Relaxed structures from a DFT study of the fcc Cu(111) / bcc Mo(110) junction

They can include metastable forms and reference structures, such as a clean host or a free molecule. Learned potentials proposed many of the starting structures, and made any amorphous part.

The stack (Cu50Mo40), relaxed in r2SCAN under constraints:
90
Lattice="4.4176 0 0 0 12.6225 0 0 0 33" pbc="T T F"
Cu 1.535 0 6.5
Cu 3.743 1.262 6.5
Cu 1.535 2.524 6.5
Cu 3.743 3.787 6.5
Cu 1.535 5.049 6.5
Cu 3.743 6.311 6.5
Cu 1.535 7.573 6.5
Cu 3.743 8.836 6.5
Cu 1.535 10.098 6.5
Cu 3.743 11.36 6.5
Cu 2.995 0 8.559
Cu 0.786 1.262 8.559
Cu 2.995 2.524 8.559
Cu 0.786 3.787 8.559
Cu 2.995 5.049 8.559
Cu 0.786 6.311 8.559
Cu 2.995 7.573 8.559
Cu 0.786 8.836 8.559
Cu 2.995 10.098 8.559
Cu 0.786 11.36 8.559
Cu 2.258 1.256 10.615
Cu 0.062 2.522 10.623
Cu 2.274 3.786 10.625
Cu 0.056 5.05 10.62
Cu 2.249 6.316 10.609
Cu 0.027 7.581 10.602
Cu 2.232 8.84 10.604
Cu 0.023 10.094 10.606
Cu 2.233 11.35 10.603
Cu 0.033 12.613 10.605
Cu 3.752 1.25 12.668
Cu 1.583 2.521 12.689
Cu 3.8 3.786 12.696
Cu 1.567 5.053 12.68
Cu 3.723 6.327 12.659
Cu 1.463 7.594 12.653
Cu 3.641 8.848 12.673
Cu 1.426 10.093 12.681
Cu 3.653 11.341 12.661
Cu 1.486 12.6 12.652
Cu 2.946 0.008 14.7
Cu 0.898 1.256 14.724
Cu 0.823 6.306 14.704
Cu 2.877 7.556 14.717
Cu 0.601 11.377 14.747
Cu 3.229 2.513 14.787
Cu 1.049 3.788 14.805
Cu 3.178 5.056 14.759
Cu 0.562 8.818 14.773
Cu 2.744 10.102 14.791
Mo 4.095 0.7 17
Mo 1.852 2.28 17.022
Mo 4.054 3.859 17.03
Mo 1.865 5.438 17.011
Mo 4.115 7.016 16.998
Mo 1.941 8.592 17.015
Mo 4.158 10.166 17.021
Mo 1.927 11.743 17.005
Mo 1.893 0.701 19.215
Mo 4.086 2.278 19.22
Mo 1.873 3.858 19.222
Mo 4.092 5.437 19.218
Mo 1.901 7.014 19.215
Mo 4.126 8.59 19.219
Mo 1.922 10.169 19.22
Mo 4.12 11.747 19.216
Mo 4.104 0.702 21.453
Mo 1.89 2.279 21.454
Mo 4.097 3.858 21.454
Mo 1.892 5.436 21.454
Mo 4.108 7.013 21.453
Mo 1.904 8.591 21.453
Mo 4.115 10.169 21.453
Mo 1.902 11.747 21.453
Mo 1.897 0.702 23.688
Mo 4.106 2.28 23.688
Mo 1.897 3.858 23.688
Mo 4.106 5.435 23.688
Mo 1.897 7.013 23.688
Mo 4.106 8.591 23.688
Mo 1.897 10.169 23.688
Mo 4.106 11.747 23.688
Mo 4.106 0.702 25.925
Mo 1.897 2.28 25.925
Mo 4.106 3.858 25.925
Mo 1.897 5.435 25.925
Mo 4.106 7.013 25.925
Mo 1.897 8.591 25.925
Mo 4.106 10.169 25.925
Mo 1.897 11.747 25.925

The stack (Cu50Mo40), relaxed in r2SCAN under constraints:
90
Lattice="4.4176 0 0 0 12.6225 0 0 0 33" pbc="T T F"
Cu 1.535 0 6.5
Cu 3.743 1.262 6.5
Cu 1.535 2.524 6.5
Cu 3.743 3.787 6.5
Cu 1.535 5.049 6.5
Cu 3.743 6.311 6.5
Cu 1.535 7.573 6.5
Cu 3.743 8.836 6.5
Cu 1.535 10.098 6.5
Cu 3.743 11.36 6.5
Cu 2.995 0 8.559
Cu 0.786 1.262 8.559
Cu 2.995 2.524 8.559
Cu 0.786 3.787 8.559
Cu 2.995 5.049 8.559
Cu 0.786 6.311 8.559
Cu 2.995 7.573 8.559
Cu 0.786 8.836 8.559
Cu 2.995 10.098 8.559
Cu 0.786 11.36 8.559
Cu 0.055 -0.001 10.607
Cu 2.275 1.262 10.61
Cu 0.064 2.523 10.609
Cu 2.258 3.788 10.606
Cu 0.032 5.055 10.606
Cu 2.227 6.317 10.61
Cu 0.012 7.575 10.615
Cu 2.222 8.831 10.615
Cu 0.022 10.09 10.61
Cu 2.246 11.354 10.607
Cu 1.551 0.023 12.666
Cu 3.783 1.269 12.688
Cu 1.569 2.513 12.682
Cu 3.747 3.762 12.66
Cu 1.489 5.027 12.659
Cu 3.647 6.303 12.675
Cu 1.414 7.573 12.689
Cu 3.627 8.841 12.686
Cu 1.453 10.114 12.669
Cu 3.716 11.387 12.656
Cu 2.343 3.808 14.731
Cu 4.398 5.059 14.707
Cu 4.294 10.103 14.732
Cu 2.247 11.351 14.707
Cu 2.461 1.256 14.8
Cu 0.235 2.543 14.788
Cu 2.038 6.308 14.754
Cu 4.159 7.573 14.803
Cu 1.969 8.846 14.792
Cu 0.179 12.604 14.752
Mo 1.045 1.166 17.026
Mo 3.259 2.74 17.022
Mo 1.082 4.316 17.003
Mo 3.332 5.894 17.01
Mo 1.146 7.472 17.029
Mo 3.35 9.051 17.024
Mo 1.11 10.631 17.004
Mo 3.277 12.211 17.008
Mo 3.28 1.162 19.224
Mo 1.074 2.742 19.224
Mo 3.298 4.319 19.22
Mo 1.108 5.895 19.221
Mo 3.328 7.473 19.225
Mo 1.116 9.053 19.223
Mo 3.31 10.631 19.219
Mo 1.083 12.207 19.22
Mo 1.086 1.162 21.457
Mo 3.296 2.741 21.457
Mo 1.092 4.319 21.457
Mo 3.308 5.896 21.457
Mo 1.103 7.474 21.457
Mo 3.311 9.053 21.457
Mo 1.097 10.63 21.457
Mo 3.299 12.207 21.457
Mo 3.303 1.163 23.692
Mo 1.094 2.741 23.692
Mo 3.303 4.318 23.692
Mo 1.094 5.896 23.692
Mo 3.303 7.474 23.692
Mo 1.094 9.052 23.692
Mo 3.303 10.63 23.692
Mo 1.094 12.207 23.692
Mo 1.094 1.163 25.929
Mo 3.303 2.741 25.929
Mo 1.094 4.318 25.929
Mo 3.303 5.896 25.929
Mo 1.094 7.474 25.929
Mo 3.303 9.052 25.929
Mo 1.094 10.63 25.929
Mo 3.303 12.207 25.929

The stack (Cu48Mo40), relaxed in r2SCAN under constraints:
88
Lattice="4.4176 0 0 0 12.6225 0 0 0 33" pbc="T T F"
Cu 1.535 0 6.5
Cu 3.743 1.262 6.5
Cu 1.535 2.524 6.5
Cu 3.743 3.787 6.5
Cu 1.535 5.049 6.5
Cu 3.743 6.311 6.5
Cu 1.535 7.573 6.5
Cu 3.743 8.836 6.5
Cu 1.535 10.098 6.5
Cu 3.743 11.36 6.5
Cu 2.995 0 8.559
Cu 0.786 1.262 8.559
Cu 2.995 2.524 8.559
Cu 0.786 3.787 8.559
Cu 2.995 5.049 8.559
Cu 0.786 6.311 8.559
Cu 2.995 7.573 8.559
Cu 0.786 8.836 8.559
Cu 2.995 10.098 8.559
Cu 0.786 11.36 8.559
Cu 0.092 -0.001 10.623
Cu 2.28 1.264 10.607
Cu 0.036 2.537 10.596
Cu 2.22 3.805 10.601
Cu 4.416 5.058 10.623
Cu 2.206 6.306 10.626
Cu 0.008 7.557 10.605
Cu 2.238 8.821 10.595
Cu 0.064 10.094 10.604
Cu 2.298 11.362 10.62
Cu 1.515 2.515 12.621
Cu 3.702 8.849 12.622
Cu 1.674 0.009 12.721
Cu 3.823 1.266 12.665
Cu 3.628 3.769 12.656
Cu 1.362 5.033 12.712
Cu 3.566 6.326 12.717
Cu 1.404 7.597 12.669
Cu 1.596 10.101 12.651
Cu 3.876 11.352 12.714
Cu 0.242 0.105 14.716
Cu 2.528 1.673 14.703
Cu 0.503 3.339 14.699
Cu 2.798 4.903 14.71
Cu 0.595 6.409 14.712
Cu 2.738 7.955 14.7
Cu 0.353 9.613 14.7
Cu 2.46 11.201 14.714
Mo 2.627 0.13 16.799
Mo 0.417 1.713 16.777
Mo 2.633 3.284 16.777
Mo 0.424 4.862 16.805
Mo 2.632 6.439 16.808
Mo 0.424 8.017 16.781
Mo 2.627 9.587 16.774
Mo 0.418 11.168 16.796
Mo 0.417 0.128 18.991
Mo 2.628 1.706 18.984
Mo 0.424 3.282 18.986
Mo 2.635 4.86 18.996
Mo 0.427 6.44 18.997
Mo 2.633 8.018 18.987
Mo 0.42 9.594 18.984
Mo 2.626 11.171 18.99
Mo 2.63 0.127 21.227
Mo 0.421 1.705 21.226
Mo 2.631 3.282 21.226
Mo 0.423 4.86 21.229
Mo 2.632 6.439 21.23
Mo 0.422 8.017 21.227
Mo 2.63 9.595 21.226
Mo 0.421 11.172 21.227
Mo 0.422 0.127 23.465
Mo 2.631 1.705 23.465
Mo 0.422 3.283 23.465
Mo 2.631 4.861 23.465
Mo 0.422 6.438 23.465
Mo 2.631 8.016 23.465
Mo 0.422 9.594 23.465
Mo 2.631 11.172 23.465
Mo 2.631 0.127 25.701
Mo 0.422 1.705 25.701
Mo 2.631 3.283 25.701
Mo 0.422 4.861 25.701
Mo 2.631 6.438 25.701
Mo 0.422 8.016 25.701
Mo 2.631 9.594 25.701
Mo 0.422 11.172 25.701

The stack (Cu49Mo40), relaxed in r2SCAN under constraints:
89
Lattice="4.4176 0 0 0 12.6225 0 0 0 33" pbc="T T F"
Cu 1.535 0 6.5
Cu 3.743 1.262 6.5
Cu 1.535 2.524 6.5
Cu 3.743 3.787 6.5
Cu 1.535 5.049 6.5
Cu 3.743 6.311 6.5
Cu 1.535 7.573 6.5
Cu 3.743 8.836 6.5
Cu 1.535 10.098 6.5
Cu 3.743 11.36 6.5
Cu 2.995 0 8.559
Cu 0.786 1.262 8.559
Cu 2.995 2.524 8.559
Cu 0.786 3.787 8.559
Cu 2.995 5.049 8.559
Cu 0.786 6.311 8.559
Cu 2.995 7.573 8.559
Cu 0.786 8.836 8.559
Cu 2.995 10.098 8.559
Cu 0.786 11.36 8.559
Cu 0.047 0.013 10.622
Cu 2.257 1.266 10.612
Cu 0.036 2.53 10.605
Cu 2.252 3.792 10.609
Cu 0.044 5.042 10.621
Cu 2.246 6.297 10.615
Cu 0.028 7.565 10.604
Cu 2.229 8.839 10.599
Cu 0.022 10.112 10.6
Cu 2.243 11.378 10.611
Cu 1.485 2.53 12.638
Cu 1.511 7.54 12.638
Cu 3.706 8.843 12.623
Cu 1.48 10.146 12.638
Cu 1.495 0.063 12.724
Cu 3.708 1.301 12.699
Cu 3.682 3.757 12.696
Cu 1.485 5 12.716
Cu 3.713 6.266 12.679
Cu 3.689 11.418 12.682
Cu 3.392 7.587 14.711
Cu 1.453 8.843 14.678
Cu 3.937 10.1 14.721
Cu 4.324 0.112 14.786
Cu 2.276 1.576 14.766
Cu 0.681 3.517 14.758
Cu 3.029 4.96 14.777
Cu 0.966 6.294 14.761
Cu 1.955 11.395 14.773
Mo 0.339 1.764 16.848
Mo 2.556 0.165 16.932
Mo 2.573 3.318 16.852
Mo 0.354 4.914 16.933
Mo 0.351 8.064 16.939
Mo 2.555 9.632 16.942
Mo 2.563 6.488 16.951
Mo 0.346 11.21 16.954
Mo 0.343 0.178 19.117
Mo 2.556 1.753 19.087
Mo 0.356 3.323 19.088
Mo 2.568 4.899 19.118
Mo 0.357 6.481 19.141
Mo 2.561 8.059 19.144
Mo 0.348 9.64 19.144
Mo 2.553 11.218 19.141
Mo 0.35 1.752 21.347
Mo 2.561 3.324 21.347
Mo 2.558 0.176 21.357
Mo 0.353 4.9 21.357
Mo 2.562 6.479 21.365
Mo 0.352 8.059 21.367
Mo 2.559 9.64 21.367
Mo 0.349 11.22 21.365
Mo 0.352 0.171 23.595
Mo 2.56 1.748 23.595
Mo 0.352 3.326 23.595
Mo 2.56 4.904 23.595
Mo 0.352 6.482 23.595
Mo 2.56 8.06 23.595
Mo 0.352 9.637 23.595
Mo 2.56 11.215 23.595
Mo 2.56 0.171 25.832
Mo 0.352 1.748 25.832
Mo 2.56 3.326 25.832
Mo 0.352 4.904 25.832
Mo 2.56 6.482 25.832
Mo 0.352 8.06 25.832
Mo 2.56 9.637 25.832
Mo 0.352 11.215 25.832

One of the parted halves (Cu50), relaxed in r2SCAN with the first 20 atoms held:
50
Lattice="4.4176 0 0 0 12.6225 0 0 0 33" pbc="T T F"
Cu 1.535 0 6.5
Cu 3.743 1.262 6.5
Cu 1.535 2.524 6.5
Cu 3.743 3.787 6.5
Cu 1.535 5.049 6.5
Cu 3.743 6.311 6.5
Cu 1.535 7.573 6.5
Cu 3.743 8.836 6.5
Cu 1.535 10.098 6.5
Cu 3.743 11.36 6.5
Cu 2.995 0 8.559
Cu 0.786 1.262 8.559
Cu 2.995 2.524 8.559
Cu 0.786 3.787 8.559
Cu 2.995 5.049 8.559
Cu 0.786 6.311 8.559
Cu 2.995 7.573 8.559
Cu 0.786 8.836 8.559
Cu 2.995 10.098 8.559
Cu 0.786 11.36 8.559
Cu 0.038 0.004 10.61
Cu 2.247 1.266 10.61
Cu 0.038 2.528 10.61
Cu 2.247 3.79 10.61
Cu 0.038 5.053 10.61
Cu 2.247 6.315 10.61
Cu 0.039 7.577 10.61
Cu 2.247 8.84 10.611
Cu 0.038 10.102 10.61
Cu 2.247 11.364 10.61
Cu 1.5 0.008 12.662
Cu 3.708 1.27 12.663
Cu 1.5 2.532 12.663
Cu 3.708 3.794 12.662
Cu 1.5 5.057 12.662
Cu 3.708 6.319 12.662
Cu 1.5 7.581 12.662
Cu 3.709 8.844 12.662
Cu 1.499 10.106 12.662
Cu 3.708 11.369 12.662
Cu 2.962 0.011 14.697
Cu 0.753 1.272 14.697
Cu 2.962 2.535 14.698
Cu 0.753 3.797 14.696
Cu 2.962 5.06 14.696
Cu 0.753 6.321 14.695
Cu 2.962 7.584 14.696
Cu 0.753 8.846 14.697
Cu 2.962 10.109 14.696
Cu 0.753 11.37 14.696

One of the parted halves (Mo40), relaxed in r2SCAN with the first 16 atoms held:
40
Lattice="4.4176 0 0 0 12.6225 0 0 0 33" pbc="T T F"
Mo 1.897 0.702 23.688
Mo 4.106 2.28 23.688
Mo 1.897 3.858 23.688
Mo 4.106 5.435 23.688
Mo 1.897 7.013 23.688
Mo 4.106 8.591 23.688
Mo 1.897 10.169 23.688
Mo 4.106 11.747 23.688
Mo 4.106 0.702 25.925
Mo 1.897 2.28 25.925
Mo 4.106 3.858 25.925
Mo 1.897 5.435 25.925
Mo 4.106 7.013 25.925
Mo 1.897 8.591 25.925
Mo 4.106 10.169 25.925
Mo 1.897 11.747 25.925
Mo 4.106 0.702 17.074
Mo 1.898 2.279 17.073
Mo 4.106 3.857 17.074
Mo 1.898 5.435 17.074
Mo 4.107 7.014 17.074
Mo 1.898 8.591 17.073
Mo 4.106 10.17 17.074
Mo 1.897 11.747 17.074
Mo 1.898 0.702 19.204
Mo 4.106 2.28 19.204
Mo 1.897 3.858 19.204
Mo 4.106 5.436 19.204
Mo 1.898 7.013 19.203
Mo 4.106 8.591 19.203
Mo 1.897 10.169 19.204
Mo 4.106 11.747 19.204
Mo 4.106 0.703 21.451
Mo 1.898 2.279 21.451
Mo 4.106 3.858 21.451
Mo 1.897 5.435 21.451
Mo 4.106 7.014 21.451
Mo 1.897 8.59 21.451
Mo 4.106 10.169 21.451
Mo 1.897 11.746 21.451
